Relaxed structures from a DFT study of Pd on Zn's site in ZnO (P63mc)

They can include metastable forms and reference structures, such as a clean host or a free molecule. Learned potentials proposed many of the starting structures, and made any amorphous part.

A periodic cell (O70PdZn69, net moment 2 μB), relaxed in HSE06:
140
Lattice="0 11.2078 -5.2115 8.0885 -8.4059 -5.2115 -8.0885 -8.4059 -5.2115" pbc="T T T"
O -0.009 -9.379 -13.664
O -0.191 -3.541 -13.702
Pd 1.493 -4.738 -13.153
Zn 0.003 -7.52 -13.029
Zn -1.662 -4.644 -13.029
Zn -3.24 -1.857 -13.037
Zn 3.22 -1.858 -13.024
Zn -0.032 -1.751 -13.003
O -0.006 -13.043 -11.074
O -1.62 -10.262 -11.056
O 1.623 -10.268 -11.053
O -3.232 -7.459 -11.053
O 0.004 -7.476 -11.054
O -1.618 -4.666 -11.054
O -3.225 -1.873 -11.057
O -4.827 0.917 -11.074
O 3.257 -7.49 -11.034
O 1.604 -4.678 -11.02
O 3.233 -1.865 -11.048
O 0 -1.843 -11.032
O -1.611 0.944 -11.044
O 1.624 0.941 -11.046
O 4.859 0.936 -11.042
Zn -0.04 -14.902 -10.446
Zn -1.626 -12.128 -10.421
Zn 1.613 -12.135 -10.425
Zn 0.002 -9.344 -10.423
Zn 1.631 -6.557 -10.433
Zn -1.608 -6.533 -10.43
Zn -3.238 -3.737 -10.425
Zn -0.01 -3.717 -10.431
Zn 3.231 -3.737 -10.44
Zn -4.846 -0.945 -10.425
Zn -1.627 -0.922 -10.413
Zn 1.625 -0.924 -10.413
Zn 4.854 -0.934 -10.424
Zn -6.455 1.816 -10.446
Zn -3.234 1.868 -10.42
Zn 0.007 1.873 -10.419
Zn 3.242 1.874 -10.421
Zn 6.48 1.871 -10.423
O -3.247 -9.315 -8.456
O 1.623 -6.538 -8.451
O -6.471 -3.741 -8.452
O 3.236 -3.731 -8.454
O 6.459 -3.742 -8.455
O -4.816 -1.003 -8.451
O -6.394 1.617 -8.487
O -4.811 4.695 -8.464
O -1.661 -12.074 -8.449
O 1.618 -12.116 -8.446
O 0.004 -9.329 -8.445
O 3.245 -9.338 -8.437
O -4.868 -6.541 -8.429
O -1.613 -6.54 -8.45
O 4.854 -6.537 -8.442
O -3.226 -3.763 -8.448
O 0.001 -3.733 -8.448
O -1.607 -0.938 -8.435
O 1.626 -0.929 -8.436
O 4.856 -0.924 -8.444
O -3.209 1.855 -8.442
O 0.016 1.867 -8.44
O 3.246 1.87 -8.442
O 6.501 1.885 -8.438
O -1.622 4.662 -8.443
O 1.603 4.671 -8.446
O 4.809 4.681 -8.449
Zn -4.847 -10.275 -7.837
Zn 1.623 -10.253 -7.811
Zn 4.858 -10.277 -7.811
Zn -1.631 -10.226 -7.811
Zn -3.237 -7.457 -7.82
Zn 0.006 -7.464 -7.819
Zn 3.238 -7.469 -7.819
Zn -4.857 -4.667 -7.821
Zn -1.606 -4.679 -7.817
Zn 1.621 -4.669 -7.83
Zn 4.847 -4.67 -7.821
Zn -6.463 -1.873 -7.823
Zn -3.204 -1.906 -7.81
Zn 0.013 -1.869 -7.815
Zn 3.242 -1.866 -7.819
Zn 6.46 -1.882 -7.82
Zn -4.766 0.849 -7.793
Zn -1.591 0.928 -7.81
Zn 1.633 0.936 -7.81
Zn 4.87 0.945 -7.82
Zn -3.237 3.718 -7.815
Zn -0.006 3.734 -7.814
Zn 3.213 3.736 -7.813
Zn -1.625 6.531 -7.823
Zn 1.613 6.539 -7.822
O -6.496 -7.485 -5.788
O -3.239 -7.474 -5.841
O -0.002 -7.47 -5.84
O 3.229 -7.47 -5.841
O 6.456 -7.474 -5.845
O -4.86 -4.667 -5.841
O -1.619 -4.676 -5.838
O 1.617 -4.671 -5.849
O 4.852 -4.666 -5.843
O -3.225 -1.881 -5.832
O 0.007 -1.87 -5.835
O 3.237 -1.864 -5.839
O -1.607 0.931 -5.831
O 1.623 0.934 -5.831
O -3.24 3.729 -5.841
O -0.002 3.732 -5.835
O 3.232 3.733 -5.834
O -1.623 6.533 -5.844
O 1.62 6.538 -5.844
O -0.007 9.328 -5.848
Zn -4.854 -6.535 -5.228
Zn -1.62 -6.543 -5.209
Zn 1.615 -6.535 -5.214
Zn 4.843 -6.533 -5.213
Zn -3.236 -3.747 -5.205
Zn 0 -3.741 -5.217
Zn 3.232 -3.735 -5.22
Zn -4.843 -0.952 -5.202
Zn -1.612 -0.939 -5.211
Zn 1.621 -0.933 -5.205
Zn 4.854 -0.923 -5.221
Zn -3.224 1.866 -5.206
Zn 0.008 1.866 -5.201
Zn 3.237 1.868 -5.201
Zn -1.624 4.667 -5.22
Zn 1.615 4.672 -5.216
Zn -0.003 7.461 -5.217
O -3.241 -3.736 -3.228
O -0.007 -3.742 -3.238
O 3.223 -3.735 -3.244
O -1.618 -0.936 -3.233
O 1.614 -0.931 -3.223
O 0.001 1.865 -3.22
Zn -0.004 -1.876 -2.614
Zn -1.622 0.93 -2.61
Zn 1.61 0.929 -2.579
Zn -0.005 3.745 -2.624

A periodic cell (O70PdZn69, charge +2, net moment 2 μB), relaxed in HSE06:
140
Lattice="0 11.2078 -5.2115 8.0885 -8.4059 -5.2115 -8.0885 -8.4059 -5.2115" pbc="T T T"
O 0.01 -9.357 -13.636
O -0.015 -3.726 -13.627
Zn 0.003 -7.474 -13.096
Zn 1.618 -4.668 -13.096
Zn -1.632 -4.662 -13.004
Zn -3.222 -1.881 -13.039
Zn 0.005 -1.852 -12.991
Zn 3.23 -1.851 -12.991
O 0.001 -13.062 -11.052
O 0.019 -7.465 -11.122
O 3.217 -7.466 -11.122
O 1.618 -4.696 -11.123
O -3.227 -1.878 -11.06
O -1.609 0.929 -11.063
O 4.844 0.93 -11.062
O -1.615 -10.265 -11.038
O 1.618 -10.279 -11.036
O -3.235 -7.473 -11.042
O -1.614 -4.677 -11.04
O 0.01 -1.869 -11.013
O 3.225 -1.869 -11.013
O -4.755 0.872 -10.952
O 1.618 0.92 -11.038
Pd -6.471 1.87 -10.733
Zn -0.094 -14.871 -10.362
Zn -1.622 -12.128 -10.418
Zn 1.618 -12.135 -10.4
Zn 0.01 -9.321 -10.438
Zn -1.594 -6.55 -10.443
Zn 1.618 -6.542 -10.436
Zn 0.018 -3.757 -10.447
Zn 3.218 -3.757 -10.447
Zn -3.222 -3.749 -10.417
Zn -4.841 -1.053 -10.369
Zn -1.617 -0.936 -10.426
Zn 1.618 -0.932 -10.376
Zn 4.853 -0.936 -10.426
Zn -3.132 1.913 -10.373
Zn 0.01 1.871 -10.434
Zn 3.225 1.872 -10.434
Zn 6.367 1.913 -10.373
O -6.47 1.87 -8.719
O 0.007 -9.333 -8.458
O 3.228 -9.333 -8.458
O -1.613 -6.548 -8.462
O 1.618 -6.539 -8.468
O 4.848 -6.548 -8.462
O 0.004 -3.756 -8.462
O 3.231 -3.756 -8.462
O -6.471 -3.747 -8.45
O -0.013 1.876 -8.452
O 3.249 1.876 -8.452
O -1.618 4.67 -8.457
O 4.854 4.67 -8.457
O -1.614 -12.142 -8.439
O 1.618 -12.145 -8.427
O -3.24 -9.339 -8.437
O -4.85 -6.541 -8.438
O -3.231 -3.733 -8.443
O 6.467 -3.733 -8.443
O -4.863 -0.951 -8.425
O -1.635 -0.928 -8.446
O 1.618 -0.932 -8.351
O 4.87 -0.928 -8.446
O -3.229 1.879 -8.427
O 6.465 1.879 -8.427
O -4.838 4.68 -8.416
O 1.618 4.667 -8.448
Zn -0.049 -1.904 -7.871
Zn 3.285 -1.904 -7.871
Zn -4.855 0.932 -7.884
Zn 1.618 0.995 -7.859
Zn -4.752 -10.336 -7.8
Zn -1.592 -10.272 -7.833
Zn 1.618 -10.272 -7.816
Zn 4.827 -10.271 -7.833
Zn -3.219 -7.464 -7.822
Zn 0.008 -7.47 -7.826
Zn 3.228 -7.47 -7.826
Zn -4.844 -4.652 -7.818
Zn -1.617 -4.683 -7.832
Zn 1.618 -4.683 -7.821
Zn 4.852 -4.683 -7.832
Zn -6.471 -1.893 -7.786
Zn -3.235 -1.874 -7.798
Zn 6.47 -1.874 -7.797
Zn -1.613 0.931 -7.804
Zn 4.849 0.931 -7.804
Zn -3.221 3.744 -7.792
Zn -0.004 3.744 -7.821
Zn 3.24 3.744 -7.821
Zn -1.631 6.525 -7.827
Zn 1.618 6.521 -7.823
O -3.237 -7.47 -5.84
O 0.001 -7.473 -5.848
O 3.234 -7.473 -5.848
O 6.472 -7.47 -5.84
O -4.854 -4.656 -5.841
O -1.625 -4.667 -5.848
O 1.618 -4.673 -5.841
O 4.86 -4.667 -5.847
O -3.238 -1.859 -5.827
O -0.018 -1.88 -5.837
O 3.254 -1.88 -5.837
O -1.619 0.932 -5.831
O 1.618 0.958 -5.828
O -3.239 3.729 -5.829
O -0.006 3.739 -5.841
O 3.241 3.739 -5.841
O -1.626 6.528 -5.848
O 1.618 6.533 -5.842
O -6.471 -7.353 -5.736
Zn 1.618 -0.934 -5.698
O -0.098 9.277 -5.74
Zn -4.759 -6.465 -5.151
Zn -1.599 -6.529 -5.221
Zn 1.617 -6.546 -5.216
Zn 4.834 -6.529 -5.221
Zn -0.003 -3.761 -5.222
Zn 3.238 -3.761 -5.222
Zn -3.232 -3.722 -5.207
Zn -4.863 -0.916 -5.226
Zn -1.634 -0.925 -5.21
Zn 4.869 -0.925 -5.21
Zn -3.259 1.856 -5.232
Zn -0.022 1.883 -5.211
Zn 3.257 1.883 -5.211
Zn 1.618 4.646 -5.215
Zn -1.631 4.657 -5.206
Zn -0.012 7.353 -5.158
O -3.239 -3.736 -3.227
O 0.004 -3.737 -3.234
O 3.231 -3.737 -3.235
O -1.613 -0.933 -3.226
O -0.003 1.865 -3.227
Zn -0.101 -1.93 -2.588
Zn -1.634 0.941 -2.611
Zn 1.618 1.055 -2.586
Zn -0.009 3.754 -2.607
O 1.617 -0.932 -2.322

A periodic cell (O70PdZn69, charge -1, net moment 1 μB), relaxed in HSE06:
140
Lattice="0 11.2078 -5.2115 8.0885 -8.4059 -5.2115 -8.0885 -8.4059 -5.2115" pbc="T T T"
O 0.007 -9.357 -13.649
O -0.025 -3.713 -13.621
Zn 0.031 -7.462 -13.092
Zn 1.616 -4.662 -13.053
Zn -1.628 -4.679 -13.021
Zn -3.249 -1.876 -13.011
Zn -0.011 -1.845 -13.013
Zn 3.246 -1.847 -13.02
O -1.633 -10.25 -11.056
O -3.242 -7.469 -11.061
O 0.003 -7.487 -11.074
O 3.25 -7.489 -11.05
O -4.586 0.661 -11.114
O 1.623 0.937 -11.055
O -0.053 -12.997 -11.036
O 1.621 -10.282 -11.033
O -1.605 -4.7 -11.043
O 1.621 -4.655 -11.047
O -3.194 -1.957 -11.043
O 0.002 -1.86 -11.037
O 3.244 -1.858 -11.041
O -1.579 0.938 -11.041
O 4.832 0.946 -11.043
Pd -6 2.136 -10.593
Zn 1.622 -6.541 -10.478
Zn -0.114 -14.866 -10.379
Zn 1.614 -12.16 -10.419
Zn -1.664 -12.1 -10.405
Zn 0.001 -9.341 -10.434
Zn -1.603 -6.569 -10.436
Zn -3.225 -3.799 -10.406
Zn -0.001 -3.735 -10.436
Zn 3.24 -3.731 -10.435
Zn -4.843 -1.075 -10.381
Zn -1.635 -0.931 -10.431
Zn 1.623 -0.929 -10.428
Zn 4.877 -0.921 -10.434
Zn -3.226 1.871 -10.412
Zn 0.017 1.875 -10.423
Zn 3.234 1.877 -10.425
Zn 6.501 1.869 -10.429
O -3.237 -9.338 -8.458
O -4.853 -6.54 -8.452
O -1.617 -6.549 -8.453
O 1.614 -6.544 -8.478
O -0.005 -3.739 -8.451
O 3.235 -3.735 -8.451
O 1.613 4.663 -8.451
O -1.639 -12.131 -8.426
O 1.616 -12.141 -8.434
O -0.002 -9.344 -8.449
O 3.244 -9.344 -8.444
O 4.847 -6.538 -8.449
O -6.475 -3.757 -8.426
O -3.236 -3.759 -8.431
O 6.464 -3.737 -8.442
O -4.846 -0.971 -8.413
O -1.617 -0.943 -8.447
O 1.619 -0.934 -8.447
O 4.853 -0.933 -8.449
O -6.442 1.884 -8.353
O -3.211 1.866 -8.432
O 0.01 1.868 -8.443
O 3.232 1.869 -8.444
O 6.468 1.871 -8.441
O -4.841 4.697 -8.423
O -1.616 4.675 -8.444
O 4.843 4.663 -8.443
Zn -4.842 -10.312 -7.821
Zn -1.627 -10.26 -7.8
Zn 1.621 -10.269 -7.824
Zn 4.876 -10.259 -7.802
Zn -3.242 -7.476 -7.819
Zn 0.005 -7.475 -7.832
Zn 3.228 -7.473 -7.835
Zn -4.856 -4.686 -7.788
Zn -1.613 -4.686 -7.819
Zn 1.616 -4.68 -7.849
Zn 4.851 -4.673 -7.824
Zn -6.477 -1.883 -7.799
Zn -3.221 -1.89 -7.806
Zn 0.004 -1.873 -7.828
Zn 3.239 -1.868 -7.829
Zn 6.473 -1.865 -7.825
Zn -4.848 0.924 -7.843
Zn -1.607 0.924 -7.825
Zn 1.622 0.931 -7.817
Zn 4.859 0.936 -7.831
Zn -3.238 3.734 -7.819
Zn -0.005 3.736 -7.82
Zn 3.227 3.735 -7.813
Zn -1.598 6.547 -7.802
Zn 1.613 6.532 -7.809
O 3.214 -7.467 -5.853
O -6.569 -7.108 -5.897
O 1.611 -4.674 -5.869
O -0.131 9.255 -5.887
O -3.213 -7.458 -5.846
O 0.004 -7.468 -5.85
O 6.426 -7.458 -5.836
O -1.607 -4.667 -5.842
O 4.839 -4.666 -5.845
O -4.827 -4.636 -5.817
O -3.219 -1.868 -5.832
O 0.009 -1.867 -5.85
O 3.23 -1.869 -5.848
O -1.617 0.927 -5.85
O 1.614 0.927 -5.84
O -3.237 3.725 -5.838
O -0.008 3.72 -5.845
O 3.227 3.718 -5.836
O -1.622 6.507 -5.831
O 1.608 6.483 -5.835
Zn -4.844 -6.529 -5.193
Zn -1.607 -6.531 -5.21
Zn 1.61 -6.529 -5.216
Zn 4.819 -6.532 -5.209
Zn -3.214 -3.727 -5.193
Zn 0.007 -3.732 -5.22
Zn 3.219 -3.74 -5.232
Zn -4.845 -0.943 -5.214
Zn -1.606 -0.933 -5.211
Zn 1.619 -0.937 -5.204
Zn 4.84 -0.924 -5.218
Zn -3.235 1.857 -5.219
Zn -0.008 1.859 -5.221
Zn 3.232 1.855 -5.21
Zn 1.604 4.633 -5.191
Zn -1.621 4.657 -5.208
Zn 0.015 7.485 -5.214
O 3.227 -3.771 -3.265
O 0.013 -3.742 -3.254
O -0.029 1.88 -3.256
O -3.217 -3.724 -3.217
O -1.609 -0.922 -3.247
O 1.637 -0.925 -3.229
Zn 0.014 -1.865 -2.573
Zn -1.623 0.933 -2.6
Zn 1.592 0.957 -2.604
Zn -0.014 3.73 -2.581

A periodic cell (O70PdZn69, charge +1, net moment 3 μB), relaxed in HSE06:
140
Lattice="0 11.2078 -5.2115 8.0885 -8.4059 -5.2115 -8.0885 -8.4059 -5.2115" pbc="T T T"
O 0.002 -9.339 -13.661
O 0.002 -3.739 -13.659
Zn -0.037 -7.496 -13.001
Zn -1.618 -4.671 -13.02
Zn 1.618 -4.627 -12.997
Zn -3.226 -1.878 -13.037
Zn 0.001 -1.863 -13.022
Zn 3.234 -1.862 -13.022
O 0.001 -13.064 -11.058
O -1.612 -10.269 -11.052
O 1.618 -10.27 -11.052
O -3.222 -1.875 -11.056
O -4.791 0.896 -11.077
O -1.607 0.924 -11.051
O 4.843 0.925 -11.051
O -3.229 -7.468 -11.05
O 0.004 -7.473 -11.044
O 3.232 -7.473 -11.044
O -1.609 -4.675 -11.048
O 1.618 -4.674 -11.04
O 0.005 -1.875 -11.047
O 3.231 -1.875 -11.047
O 1.618 0.923 -11.047
Pd -6.47 1.868 -10.462
Zn -0.044 -14.901 -10.412
Zn -1.621 -12.132 -10.425
Zn 1.618 -12.133 -10.421
Zn 0.004 -9.343 -10.414
Zn -1.615 -6.537 -10.413
Zn 1.618 -6.539 -10.407
Zn -3.226 -3.746 -10.426
Zn 0 -3.736 -10.407
Zn 3.236 -3.736 -10.407
Zn -4.838 -0.997 -10.415
Zn -1.607 -0.942 -10.417
Zn 1.618 -0.94 -10.41
Zn 4.842 -0.942 -10.417
Zn -3.176 1.883 -10.412
Zn 0.012 1.863 -10.419
Zn 3.224 1.863 -10.419
Zn 6.412 1.883 -10.412
O -6.471 -3.733 -8.453
O -4.855 -0.933 -8.45
O -1.614 -12.144 -8.447
O 1.618 -12.147 -8.446
O -3.224 -9.337 -8.446
O 0.004 -9.341 -8.44
O 3.231 -9.341 -8.441
O -4.845 -6.532 -8.449
O -1.613 -6.538 -8.439
O 1.618 -6.539 -8.436
O 4.849 -6.538 -8.438
O -3.233 -3.734 -8.448
O 0 -3.734 -8.433
O 3.235 -3.734 -8.433
O 6.468 -3.734 -8.449
O -1.618 -0.934 -8.44
O 1.618 -0.935 -8.431
O 4.853 -0.934 -8.44
O -6.471 1.868 -8.407
O -3.24 1.867 -8.447
O 0 1.865 -8.44
O 3.235 1.865 -8.44
O 6.475 1.866 -8.447
O -4.855 4.667 -8.447
O -1.624 4.662 -8.448
O 1.618 4.665 -8.445
O 4.86 4.662 -8.448
Zn -4.831 -10.288 -7.886
Zn -1.607 -10.279 -7.82
Zn 1.618 -10.279 -7.812
Zn 4.843 -10.279 -7.82
Zn -3.229 -7.469 -7.824
Zn 0.003 -7.475 -7.812
Zn 3.233 -7.475 -7.812
Zn -4.851 -4.66 -7.827
Zn -1.617 -4.67 -7.816
Zn 1.618 -4.671 -7.813
Zn 4.853 -4.67 -7.817
Zn -6.471 -1.873 -7.812
Zn -3.23 -1.873 -7.816
Zn 0 -1.867 -7.806
Zn 3.235 -1.867 -7.806
Zn 6.465 -1.873 -7.816
Zn -4.817 0.91 -7.789
Zn -1.612 0.932 -7.815
Zn 1.618 0.933 -7.809
Zn 4.847 0.932 -7.815
Zn -3.235 3.735 -7.809
Zn -0.001 3.735 -7.823
Zn 3.237 3.734 -7.823
Zn -1.627 6.528 -7.826
Zn 1.618 6.528 -7.829
O -6.47 -7.4 -5.866
O -0.061 9.303 -5.864
O -3.241 -7.476 -5.84
O -0.001 -7.479 -5.834
O 3.237 -7.479 -5.834
O 6.476 -7.476 -5.84
O -4.854 -4.658 -5.847
O -1.624 -4.673 -5.837
O 1.618 -4.676 -5.834
O 4.86 -4.673 -5.838
O -3.241 -1.863 -5.841
O -0.002 -1.868 -5.82
O 3.237 -1.868 -5.82
O -1.625 0.937 -5.839
O 1.618 0.935 -5.823
O -3.244 3.731 -5.837
O -0.004 3.74 -5.843
O 3.239 3.74 -5.843
O -1.63 6.531 -5.844
O 1.618 6.541 -5.844
Zn -4.808 -6.495 -5.2
Zn -1.61 -6.537 -5.214
Zn 1.618 -6.545 -5.213
Zn 4.846 -6.537 -5.214
Zn -3.233 -3.726 -5.213
Zn -0.002 -3.746 -5.222
Zn 3.237 -3.746 -5.222
Zn -4.857 -0.937 -5.202
Zn -1.627 -0.929 -5.22
Zn 1.618 -0.934 -5.214
Zn 4.862 -0.929 -5.219
Zn -3.238 1.869 -5.202
Zn -0.008 1.874 -5.224
Zn 3.243 1.874 -5.224
Zn -1.627 4.66 -5.214
Zn 1.618 4.66 -5.22
Zn -0.015 7.409 -5.203
O -3.239 -3.739 -3.235
O -0.003 -3.748 -3.235
O 3.239 -3.749 -3.236
O -1.628 -0.931 -3.234
O 1.618 -0.935 -3.203
O -0.009 1.874 -3.238
Zn -0.022 -1.883 -2.673
Zn 1.618 0.959 -2.674
Zn -1.624 0.937 -2.613
Zn -0.002 3.746 -2.616

A periodic cell (O70PdZn69, charge +1, net moment 3 μB), relaxed in HSE06:
140
Lattice="0 11.2078 -5.2115 8.0885 -8.4059 -5.2115 -8.0885 -8.4059 -5.2115" pbc="T T T"
O -0.005 -9.353 -13.666
O -0.061 -3.7 -13.683
Pd 1.617 -4.672 -13.069
Zn -0.048 -7.516 -13.022
Zn -1.677 -4.69 -13.019
Zn -3.242 -1.865 -13.031
Zn -0.013 -1.808 -13.019
Zn 3.247 -1.807 -13.019
O -0.003 -13.064 -11.056
O -1.62 -10.269 -11.057
O 1.617 -10.267 -11.057
O -3.235 -7.468 -11.05
O 0 -7.469 -11.058
O 3.233 -7.469 -11.057
O -1.613 -4.672 -11.055
O -3.228 -1.873 -11.054
O 0.003 -1.871 -11.054
O 3.23 -1.871 -11.055
O -4.844 0.927 -11.054
O -1.613 0.931 -11.053
O 1.617 0.928 -11.055
O 4.846 0.931 -11.053
O 1.616 -4.671 -11.014
Zn -0.024 -14.93 -10.492
Zn -6.472 1.841 -10.494
Zn -1.627 -12.134 -10.432
Zn 1.617 -12.132 -10.435
Zn -0.004 -9.346 -10.425
Zn 1.617 -6.582 -10.398
Zn -1.622 -6.541 -10.418
Zn -3.241 -3.738 -10.425
Zn -0.038 -3.714 -10.395
Zn 3.27 -3.714 -10.395
Zn -4.85 -0.947 -10.436
Zn -1.621 -0.93 -10.421
Zn 1.617 -0.928 -10.412
Zn 4.854 -0.931 -10.421
Zn -3.227 1.863 -10.433
Zn 0.004 1.866 -10.422
Zn 3.229 1.866 -10.422
Zn 6.46 1.863 -10.433
O -1.626 -12.135 -8.451
O 1.617 -12.144 -8.451
O -6.472 -3.737 -8.45
O -4.851 -0.947 -8.454
O -6.472 1.794 -8.473
O -4.793 4.706 -8.472
O -3.235 -9.337 -8.448
O 0 -9.339 -8.45
O 3.233 -9.339 -8.45
O -4.853 -6.538 -8.432
O -1.612 -6.537 -8.445
O 1.617 -6.536 -8.442
O 4.845 -6.537 -8.445
O -3.229 -3.741 -8.449
O 0.002 -3.735 -8.438
O 3.231 -3.734 -8.438
O 6.462 -3.741 -8.449
O -1.615 -0.935 -8.445
O 1.617 -0.934 -8.44
O 4.848 -0.935 -8.445
O -3.237 1.867 -8.448
O 0.001 1.867 -8.444
O 3.232 1.867 -8.444
O 6.47 1.867 -8.448
O -1.609 4.673 -8.448
O 1.617 4.671 -8.444
O 4.842 4.673 -8.448
Zn -4.847 -10.277 -7.829
Zn -1.62 -10.264 -7.82
Zn 1.617 -10.264 -7.819
Zn 4.854 -10.264 -7.82
Zn -3.228 -7.473 -7.827
Zn -0.001 -7.475 -7.811
Zn 3.235 -7.475 -7.811
Zn -4.852 -4.662 -7.831
Zn -1.617 -4.674 -7.812
Zn 1.617 -4.671 -7.805
Zn 4.85 -4.674 -7.812
Zn -6.472 -1.875 -7.824
Zn -3.227 -1.877 -7.822
Zn 0.002 -1.863 -7.806
Zn 3.231 -1.863 -7.806
Zn 6.46 -1.877 -7.823
Zn -4.808 0.89 -7.811
Zn -1.607 0.929 -7.817
Zn 1.617 0.934 -7.809
Zn 4.84 0.929 -7.817
Zn -3.179 3.716 -7.808
Zn 0.01 3.733 -7.816
Zn 3.224 3.733 -7.816
Zn -1.613 6.541 -7.82
Zn 1.617 6.538 -7.822
O -6.472 -7.472 -5.811
O -3.226 -7.476 -5.842
O 0.003 -7.476 -5.838
O 3.23 -7.476 -5.838
O 6.459 -7.476 -5.842
O -4.853 -4.658 -5.845
O -1.617 -4.67 -5.837
O 1.617 -4.672 -5.835
O 4.85 -4.67 -5.837
O -3.235 -1.863 -5.845
O 0.001 -1.867 -5.831
O 3.233 -1.867 -5.831
O -1.62 0.938 -5.839
O 1.617 0.933 -5.829
O -3.243 3.734 -5.844
O -0.003 3.732 -5.838
O 3.236 3.732 -5.838
O -1.627 6.533 -5.842
O 1.617 6.535 -5.842
O -0.011 9.333 -5.843
Zn -4.832 -6.524 -5.281
Zn -1.607 -6.537 -5.217
Zn 1.617 -6.539 -5.209
Zn 4.84 -6.537 -5.217
Zn -3.228 -3.728 -5.22
Zn 0.001 -3.736 -5.211
Zn 3.232 -3.736 -5.211
Zn -4.851 -0.94 -5.213
Zn -1.618 -0.932 -5.216
Zn 1.617 -0.933 -5.202
Zn 4.851 -0.932 -5.216
Zn -3.233 1.865 -5.206
Zn 0 1.866 -5.206
Zn 3.234 1.866 -5.206
Zn -1.614 4.668 -5.214
Zn 1.616 4.667 -5.219
Zn -0.005 7.459 -5.224
O -3.229 -3.729 -3.24
O 0 -3.736 -3.233
O 3.234 -3.736 -3.233
O -1.62 -0.931 -3.236
O 1.617 -0.932 -3.217
O -0.002 1.868 -3.22
Zn -0.008 -1.871 -2.618
Zn -1.627 0.933 -2.616
Zn 1.617 0.936 -2.61
Zn -0.003 3.744 -2.619

A periodic cell (O70PdZn69, net moment 2 μB), relaxed in HSE06:
140
Lattice="0 11.2078 -5.2115 8.0885 -8.4059 -5.2115 -8.0885 -8.4059 -5.2115" pbc="T T T"
O 0.008 -9.342 -13.659
O -0.017 -3.721 -13.638
Zn 0.009 -7.471 -13.048
Zn -1.623 -4.676 -13.021
Zn 1.609 -4.65 -13.034
Zn -3.233 -1.882 -13.025
Zn -0.003 -1.851 -13.018
Zn 3.24 -1.859 -13.026
O -0.034 -13.008 -11.054
O -1.623 -10.251 -11.059
O -3.234 -7.468 -11.056
O 0.009 -7.476 -11.064
O 3.241 -7.476 -11.058
O 1.622 -4.667 -11.053
O -3.189 -1.936 -11.053
O -4.661 0.738 -11.096
O -1.572 0.921 -11.05
O 1.635 0.93 -11.053
O 1.623 -10.268 -11.047
O -1.6 -4.695 -11.046
O 0.016 -1.871 -11.043
O 3.245 -1.865 -11.049
O 4.86 0.939 -11.049
Pd -6.345 1.935 -10.548
Zn -0.086 -14.861 -10.397
Zn -1.65 -12.107 -10.418
Zn 1.611 -12.137 -10.424
Zn 0.004 -9.339 -10.428
Zn -1.607 -6.558 -10.422
Zn 1.623 -6.539 -10.439
Zn -3.22 -3.785 -10.416
Zn 0.004 -3.738 -10.423
Zn 3.238 -3.733 -10.427
Zn -4.82 -1.053 -10.399
Zn -1.611 -0.947 -10.424
Zn 1.628 -0.934 -10.419
Zn 4.863 -0.93 -10.427
Zn -3.19 1.841 -10.424
Zn 0.027 1.865 -10.42
Zn 3.244 1.869 -10.423
Zn 6.475 1.885 -10.423
O -3.222 -9.338 -8.453
O -4.847 -6.531 -8.451
O 1.615 -6.541 -8.456
O 4.846 -6.535 -8.452
O 6.464 -3.727 -8.455
O -1.624 4.667 -8.451
O 1.614 4.662 -8.452
O -1.626 -12.138 -8.44
O 1.619 -12.142 -8.444
O 0.009 -9.342 -8.449
O 3.244 -9.34 -8.447
O -1.619 -6.549 -8.441
O -6.474 -3.743 -8.445
O -3.229 -3.748 -8.439
O -0.002 -3.736 -8.442
O 3.233 -3.732 -8.446
O -4.844 -0.96 -8.429
O -1.61 -0.941 -8.442
O 1.621 -0.935 -8.439
O 4.853 -0.932 -8.447
O -6.452 1.878 -8.416
O -3.229 1.863 -8.449
O 0.008 1.863 -8.441
O 3.236 1.864 -8.443
O 6.477 1.867 -8.448
O -4.854 4.678 -8.445
O 4.851 4.658 -8.45
Zn -4.814 -10.317 -7.841
Zn -1.608 -10.271 -7.814
Zn 1.626 -10.273 -7.821
Zn 4.861 -10.268 -7.815
Zn -3.242 -7.477 -7.817
Zn 0.003 -7.477 -7.82
Zn 3.232 -7.472 -7.825
Zn -4.853 -4.666 -7.813
Zn -1.612 -4.681 -7.817
Zn 1.618 -4.675 -7.831
Zn 4.853 -4.668 -7.828
Zn -6.472 -1.877 -7.81
Zn -3.219 -1.883 -7.809
Zn 0.008 -1.87 -7.81
Zn 3.239 -1.867 -7.815
Zn 6.473 -1.863 -7.825
Zn -4.839 0.914 -7.827
Zn -1.611 0.928 -7.825
Zn 1.623 0.929 -7.81
Zn 4.859 0.936 -7.824
Zn -3.242 3.732 -7.824
Zn -0.006 3.735 -7.828
Zn 3.231 3.733 -7.821
Zn -1.613 6.534 -7.819
Zn 1.62 6.527 -7.82
O -6.545 -7.22 -5.881
O 1.61 -4.678 -5.852
O -0.007 3.734 -5.851
O -0.039 9.314 -5.86
O -3.264 -7.489 -5.833
O -0.01 -7.477 -5.841
O 3.223 -7.474 -5.846
O 6.448 -7.46 -5.843
O -1.619 -4.68 -5.837
O 4.848 -4.668 -5.849
O -4.841 -4.631 -5.838
O -3.222 -1.862 -5.834
O 0.011 -1.868 -5.825
O 3.232 -1.867 -5.831
O -1.621 0.933 -5.848
O 1.616 0.926 -5.827
O -3.237 3.735 -5.845
O 3.233 3.727 -5.842
O -1.611 6.537 -5.841
O 1.619 6.511 -5.842
Zn -4.855 -6.492 -5.209
Zn -1.633 -6.55 -5.218
Zn 1.608 -6.541 -5.218
Zn 4.83 -6.532 -5.215
Zn -3.221 -3.724 -5.204
Zn 0 -3.744 -5.218
Zn 3.226 -3.745 -5.232
Zn -4.846 -0.935 -5.215
Zn -1.61 -0.928 -5.213
Zn 1.623 -0.934 -5.186
Zn 4.85 -0.925 -5.218
Zn -3.236 1.868 -5.219
Zn -0.009 1.87 -5.229
Zn 3.238 1.863 -5.217
Zn 1.611 4.646 -5.211
Zn -1.621 4.67 -5.22
Zn 0.016 7.46 -5.212
O 3.237 -3.769 -3.259
O -0.025 1.886 -3.257
O -3.227 -3.731 -3.226
O 0.006 -3.741 -3.239
O -1.611 -0.927 -3.235
O 1.642 -0.924 -3.184
Zn 0 -1.873 -2.624
Zn -1.624 0.942 -2.609
Zn 1.6 0.983 -2.628
Zn -0.012 3.745 -2.603
